Relaxed surfaces of K5As4 (P1)

Miller indices refer to the conventional cell with roughly a = 6.4 Å, b = 6.7 Å, c = 22.0 Å, alpha = 87.8°, beta = 84.2°, gamma = 90.0°. A slab's termination, or an adsorbate's site, needn't be the most stable one. Unless it was free, the lattice is the bulk crystal's, which may come from another functional.

A (01-2) slab (24 As and 30 K atoms), relaxed in r2SCAN+rVV10 with the first 19 atoms held:
54
Lattice="6.4169 0 0 -2.996 26.446 0 0 0 28.2112" pbc="T T F"
As -1.722 21.28 11.91
As 4.068 5.399 12.16
K 1.512 22.304 12.376
As -0.161 19.634 12.944
As 0.894 8.081 13.029
As 0.822 25.396 13.195
K 3.565 14.077 13.324
As 2.125 0.767 13.497
K 4.151 9.181 13.659
As 2.413 6.295 13.813
K -2.264 24.205 13.824
K 5.363 1.619 14.25
K 3.097 19.43 14.191
K 0.327 16.681 14.63
K 5.588 5.995 14.887
K 1.151 11.414 15.537
K 2.687 3.536 15.621
As 3.51 16.455 15.868
K -0.438 20.947 15.981
K 3.121 18.539 7.333
K -0.094 20.427 9.227
K 1.119 15.445 9.612
K 2.538 7.506 10.259
As 3.063 20.2 10.334
K -0.981 24.671 10.441
K 3.818 1.975 10.894
K -1.809 17.494 11.184
As -0.75 7.197 11.342
K 0.194 10.977 11.272
As 2.339 25.59 11.275
As 1.474 18.54 11.405
As 0.618 0.977 11.518
K 0.818 4.288 11.774
K 1.181 24.739 16.409
As 2.724 21.827 16.783
As -0.335 3.422 16.931
As 1.837 14.828 16.892
K 1.809 7.469 16.989
K -1.467 13.639 16.959
As -2.004 23.659 17.035
K 1.423 0.542 17.262
As -1.333 17.533 17.48
As 4.581 1.66 17.811
K 1.844 18.592 17.781
As 1.382 4.339 18.545
As 0.251 15.893 18.521
As 1.217 21.678 18.764
As -0.494 23.515 18.973
K 4.573 5.4 19.085
K -1.894 20.627 19.344
As 2.928 2.585 19.451
K 3.43 15.65 19.61
K 2.665 24.394 19.716
K -0.203 2.347 20.512

A (01-2) slab (36 As and 45 K atoms), relaxed in r2SCAN+rVV10 with the first 21 atoms held:
81
Lattice="6.4169 0 0 -2.996 26.446 0 0 0 33.755" pbc="T T F"
K 5.588 5.995 14.887
K 1.151 11.414 15.537
K 2.687 3.536 15.621
As 3.51 16.455 15.868
K -0.438 20.947 15.981
K 1.212 24.735 16.464
K -1.452 13.735 16.842
As 2.791 21.837 16.794
As -0.38 3.433 16.94
K 1.659 7.4 16.871
As 1.881 14.807 16.909
As -1.937 23.653 17.087
K 1.34 0.541 17.174
As -1.272 17.514 17.454
As 4.517 1.633 17.704
K 1.962 18.538 17.92
As 0.289 15.868 18.488
As 1.343 4.315 18.573
As 1.272 21.63 18.739
K 4.015 10.311 18.868
As -0.421 23.447 19.041
K 3.325 18.509 7.261
K 0.025 20.313 9.209
K 1.179 15.482 9.419
As 3.188 20.098 10.322
K 2.529 7.856 10.371
K -0.961 24.75 10.432
K 3.846 2.073 10.947
K -1.69 17.418 11.242
K -0.059 11.097 11.301
As 2.364 25.668 11.295
As -0.728 7.435 11.433
As 1.581 18.476 11.436
As 0.648 1.06 11.548
K 0.811 4.462 11.716
As -1.611 21.231 11.882
As 4.066 5.602 12.091
K 1.621 22.349 12.151
As -0.029 19.636 12.956
As 0.879 8.192 13.204
As 0.834 25.404 13.205
K 3.171 14.159 13.293
As 2.158 0.811 13.516
As 2.457 6.36 13.842
K 4.087 9.234 13.816
K -2.233 24.213 13.834
K 3.179 19.45 14.189
K 5.403 1.554 14.291
K 0.305 16.705 14.647
K 4.596 5.409 19.217
K -1.88 20.518 19.308
As 2.875 2.529 19.366
K 3.497 15.616 19.749
K 2.867 24.239 19.864
K 0.465 12.88 20.284
K 6.106 2.19 20.424
K 0.173 26.182 21.195
K 1.491 7.902 21.28
K -0.237 17.474 21.341
As 3.593 12.617 21.484
K 1.43 21.121 21.936
As 2.931 18.211 22.213
K 2.249 3.835 22.463
As -1.819 20.057 22.527
As -2.896 26.09 22.512
As 1.908 11.126 22.667
K 5.063 9.927 22.791
As -1.272 13.865 22.997
K -1.181 23.27 23.047
K 1.923 14.957 23.174
As 2 24.38 23.48
As 1.801 0.656 24.074
As 0.327 12.343 24.186
As 1.409 18.037 24.184
As -0.301 19.866 24.45
K 5 1.755 24.56
K -1.709 16.963 24.75
As 0.361 25.405 25.073
K 2.84 20.759 25.229
K 3.507 12.178 25.288
K -2.781 25.215 26.148

A (112) slab (36 As and 45 K atoms), relaxed in r2SCAN+rVV10 with the first 27 atoms held:
81
Lattice="8.9735 0 0 -0.7457 22.9839 0 0 0 28.8099" pbc="T T F"
K 6.331 14.431 12.341
K 3.37 8.979 12.402
K 5.832 18.798 12.428
K 7.759 8.487 12.843
As 6.815 1.207 12.85
As 5.832 11.21 12.978
As 0.259 1.957 13.062
K 6.204 4.585 13.445
K 1.396 14.842 13.517
As 2.892 17.733 13.675
As 1.849 11.574 13.836
As 0.593 18.614 13.945
As 5.517 21.989 13.924
K 1.32 5.371 14.129
As 4.086 12.596 14.12
As 7.863 16.799 14.142
K 3.804 1.185 14.576
K -0.208 21.994 14.716
As 1.341 9.437 15.096
K 7.925 11.731 15.489
K 4.929 15.789 15.503
K 4.511 9.928 15.796
K 3.225 20.231 15.762
K 7.591 2.019 15.884
As 8.148 15.216 16.032
As 5.809 22.01 16.399
K 7.318 19.055 16.468
K 7.808 10.939 7.515
K 2.265 5.639 7.823
K 1.412 15.884 7.831
K 3.546 11.07 7.978
K 1.044 20.521 8.144
As 2.617 2.53 8.318
As 1.095 12.805 8.526
K 5.673 16.291 8.752
As 4.699 3.606 8.962
As 6.03 12.955 9.231
K 6.048 6.564 9.338
As 7.168 19.1 9.266
As 4.95 19.923 9.268
As 1.766 0.537 9.531
As 8.207 14.052 9.502
As 3.159 18.22 9.58
K 8.128 2.642 9.848
K 4.955 0.445 9.872
As 5.657 10.816 10.543
K 3.242 13.225 10.963
K 0.187 17.216 11.015
K 7.518 21.769 11.105
K -0.171 11.457 11.218
K 2.654 3.562 11.371
As 3.419 16.641 11.482
K 2.639 20.518 11.89
As 1.932 0.495 11.972
K 8.027 7.768 16.894
K 2.094 12.991 16.947
K 1.516 17.361 16.927
As 1.78 22.683 17.438
As 1.552 9.744 17.568
As 4.967 0.436 17.703
K 2.625 2.926 17.754
K 3.223 7.031 17.78
As 7.653 16.279 18.211
As 6.521 10.252 18.274
As 1.15 20.43 18.286
K 6.077 13.48 18.369
As 5.335 17.212 18.455
As 3.547 15.484 18.552
As -0.192 11.116 18.654
K 4.254 20.307 19.025
K 7.836 22.525 19.133
K 6.712 4.957 19.343
As 5.866 8.083 19.291
K 3.767 10.698 20.041
K 0.42 14.064 20.081
As 3.627 14.064 20.476
K 3.309 0.231 20.642
K 7.847 18.319 20.585
As 1.367 20.307 20.736
K 8.4 8.941 20.886
K 3.218 17.295 21.189

A (112) slab (60 As and 75 K atoms), relaxed in r2SCAN+rVV10 with the first 27 atoms held:
135
Lattice="8.9735 0 0 -0.7457 22.9839 0 0 0 37.9329" pbc="T T F"
K 2.063 12.961 16.903
K 8.076 7.508 16.963
K 1.565 17.328 16.989
K 3.492 7.017 17.405
As 1.802 22.721 17.411
As 1.565 9.74 17.54
As 4.965 0.487 17.623
K 1.937 3.114 18.006
K 6.103 13.372 18.078
As 7.598 16.263 18.237
As 6.555 10.104 18.398
As 5.299 17.144 18.507
As 1.25 20.519 18.485
K 6.027 3.901 18.69
As -0.181 11.126 18.682
As 3.596 15.329 18.704
K 7.765 22.699 19.138
K 4.498 20.524 19.277
As 6.048 7.967 19.658
K 3.657 10.26 20.051
K 0.662 14.319 20.065
K 7.931 18.761 20.324
K 3.324 0.548 20.445
K 0.243 8.458 20.357
As 3.881 13.746 20.594
K 3.051 17.584 21.03
As 1.542 20.54 20.961
K 2.576 5.309 7.543
K 7.867 10.95 7.504
K 1.39 15.891 7.79
K 3.619 11.085 7.945
K 1.148 20.458 8.127
As 2.853 2.236 8.325
As 1.159 12.802 8.519
K 5.722 16.263 8.668
K 6.44 6.337 8.802
As 4.886 3.499 9.048
As 6.094 12.968 9.246
As 7.262 19.028 9.207
As 5.027 19.834 9.24
K 8.416 2.267 9.394
K 5.258 0.239 9.467
As 8.279 14.058 9.523
As 3.222 18.157 9.601
As 2.078 0.331 9.727
As 5.718 10.848 10.555
K 3.276 13.242 10.948
K 0.258 17.191 11.024
K 2.448 3.656 11.157
K -0.131 11.465 11.209
K 7.749 21.552 11.217
As 3.455 16.603 11.521
K 2.783 20.644 11.856
As 1.897 0.655 12.142
K 6.17 4.03 12.131
K 3.372 9.06 12.134
K 6.332 14.45 12.281
K 5.875 18.701 12.364
As 6.678 0.887 12.65
K 7.678 8.488 12.763
As -0.048 1.996 12.886
As 5.863 11.187 13.012
K 1.433 14.824 13.545
As 2.926 17.746 13.686
As 1.861 11.509 13.839
As 0.628 18.616 13.968
As 5.579 21.804 13.974
As 4.09 12.545 14.129
K 0.964 5.036 14.179
As 7.904 16.777 14.161
K 3.932 1.1 14.563
K -0.192 22.059 14.753
As 1.356 9.385 15.092
K 7.946 11.734 15.479
K 4.954 15.788 15.486
K 7.265 2.102 15.641
K 4.504 9.907 15.785
K 3.248 20.208 15.765
As 8.166 15.199 16.052
K 7.299 19.047 16.421
As 5.852 22.031 16.443
K 3.778 6.213 21.454
K 6.768 11.454 21.499
K 6.272 15.854 21.517
K 8.204 5.566 21.95
As 6.542 21.232 22.024
As 6.265 8.197 22.121
As -0.035 21.989 22.213
K 7.301 1.54 22.429
K 1.85 11.939 22.69
As 3.311 14.818 22.758
As 2.256 8.705 22.916
As 1.006 15.701 22.981
As 5.999 19.047 23.098
As 8.29 13.874 23.19
As 4.541 9.554 23.275
K 3.558 21.169 23.65
K 2.574 3.277 23.926
K 0.25 19.032 23.887
As 1.711 6.568 24.096
K 5.343 12.869 24.57
K 8.279 8.906 24.686
K 3.697 17.298 24.759
K 4.908 6.683 25.1
As 8.535 12.304 25.106
K 7.309 22.114 25.2
K 7.74 16.137 25.527
As 6.266 19.089 25.575
K 2.569 9.984 26.035
K 1.917 14.461 26.007
K 8.361 4.896 26.09
As 1.997 6.7 26.548
As 2.235 19.805 26.483
K 3.166 0.064 26.825
As 4.672 20.52 26.817
As 8.021 13.396 27.261
As 1.582 17.544 27.252
As 6.941 7.435 27.481
As 5.692 14.303 27.497
K 6.458 10.624 27.564
As 3.925 12.557 27.61
As 0.326 8.032 27.821
K 4.64 17.395 28.105
K 3.094 4.182 28.322
K 8.297 19.556 28.284
As 6.113 5.261 28.372
K 7.029 2.168 28.543
K 0.849 11.182 29.044
K 4.021 7.928 29.088
As 4.003 11.2 29.611
K 8.189 15.34 29.708
As 1.677 17.397 29.718
K 2.965 20.297 29.718
K 3.55 14.406 30.219
K 8.063 6.588 30.426

A (010) slab (24 As and 30 K atoms), relaxed in r2SCAN+rVV10 with the first 31 atoms held:
54
Lattice="6.4169 0 0 -2.0967 21.9242 0 0 0 31.3652" pbc="T T F"
K 2.861 17.975 12.17
As 0.07 4.893 12.277
As -0.373 16.855 12.286
K -0.915 20.347 12.457
As 1.793 6.48 13.239
K 5.051 7.747 13.226
As 2.78 14.244 13.184
K 2.051 10.624 13.717
K -0.553 13.286 13.669
As 4.967 3.727 13.845
K 1.79 2.517 13.941
As 1.188 15.959 14.01
K 4.658 0.214 14.467
As 3.312 5.335 14.818
K 4.446 16.414 15.189
As -0.588 21.521 15.552
K 0.07 5.62 15.897
K 0.911 18.627 15.966
As 4.14 19.806 16.217
K 2.558 7.835 16.898
K 1.676 14.264 16.958
K 4.914 11.356 17.148
As 3.025 0.407 17.342
K 6.262 1.522 17.56
K 3.586 3.87 17.773
As 2.621 20.611 18
As 4.859 14.695 18.14
K 3.311 17.529 18.857
As 0.52 4.448 18.964
As 0.077 16.41 18.973
K -0.465 19.902 19.145
K 4.19 0.399 7.83
As 1.043 0.033 8.864
K 0.362 19.033 9.366
As 3.703 20.238 9.636
K 4.223 11.943 10.292
K 1.177 14.739 10.378
As 2.597 0.885 10.65
K 5.877 1.925 10.949
K 3.182 4.5 11.098
As 2.15 21.066 11.375
As 4.391 15.144 11.452
As 3.221 13.792 19.849
K 5.538 7.221 19.904
As 2.272 6.033 19.955
K -0.068 12.782 20.43
As 5.447 3.316 20.529
K 2.582 10.192 20.494
K 2.352 2.106 20.558
As 1.629 15.523 20.724
As 3.798 4.902 21.573
K 4.847 15.808 21.811
K 0.635 5.021 22.693
K 3.7 7.617 23.594

A (110) slab (36 As and 45 K atoms), relaxed in r2SCAN+rVV10 with the first 32 atoms held:
81
Lattice="8.9735 0 0 -0.3063 22.0221 0 0 0 29.7688" pbc="T T F"
K 7.624 3.675 12.467
As 5.832 17.111 12.541
K 5.236 0.303 12.942
K 3.37 14.842 12.94
As 4.086 18.846 13.006
As 1.849 17.798 13.17
K 8.071 8.098 13.387
K 7.759 14.577 13.546
As 8.455 0.001 13.661
K 1.872 2.32 13.656
As 1.557 5.843 13.697
K 2.884 9.398 14.232
K 4.805 6.176 14.415
K 7.925 18.626 14.61
As 5.606 2.781 15.114
As 7.905 1.866 15.234
As 1.341 16.375 15.203
K 2.063 20.331 15.387
K 4.511 17.112 15.636
K 6.204 11.275 15.71
As 1.848 6.888 15.941
As 3.902 1.21 16.045
K 1.32 12.274 16.006
K 8.237 5.005 16.098
K 6.103 21.192 16.287
As 0.259 8.725 16.449
As 6.815 7.954 16.567
K 3.357 4.227 17.228
As 1.565 17.663 17.301
K 0.969 0.854 17.703
K 8.076 15.393 17.701
As -0.181 19.398 17.767
As 8.155 17.967 7.929
K 7.839 14.314 7.959
K 3.575 14.825 7.956
As 1.061 16.603 8.011
K 0.633 21.546 8.203
As 6.006 16.948 8.485
K 3.512 7.295 8.717
K 7.056 8.516 8.859
K 6.072 2.054 8.962
As 6.008 5.409 9.148
As 3.612 21.5 9.402
K 3.283 18.165 9.797
K 0.179 5.335 9.861
As 0.862 2.154 10.338
K 6.296 19.786 10.389
As 3.208 1.43 10.527
As 5.675 15.589 10.57
K 1.585 10.597 10.729
K 8.704 16.781 10.92
K 5.679 11.698 11.139
As 8.168 0.573 11.257
As 6.198 6.565 11.297
K 3.71 4.472 11.371
As 4.506 8.327 11.649
As 2.091 7.424 11.788
K 1.501 20.754 11.764
As 6.574 18.355 17.82
K 3.863 8.575 18.103
As 6.181 6.261 18.31
As 4.18 0.532 18.413
K 6.584 2.82 18.408
K 3.481 15.243 18.677
K 0.494 6.526 19.054
K 3.622 19.348 19.114
K 7.923 9.788 19.426
As 1.377 3.267 19.894
As 6.004 17.138 19.906
As 3.71 2.4 19.958
K 6.758 20.984 20.094
K 0.121 17.663 20.46
As 6.42 7.166 20.578
As 8.641 1.697 20.676
As 2.451 8.296 20.995
K 3.792 5.369 21.213
K 6.59 14.299 21.336
As 4.724 8.778 21.382
K 2.72 11.434 21.498
K 2.226 0.562 21.977
K 8.072 4.578 21.958
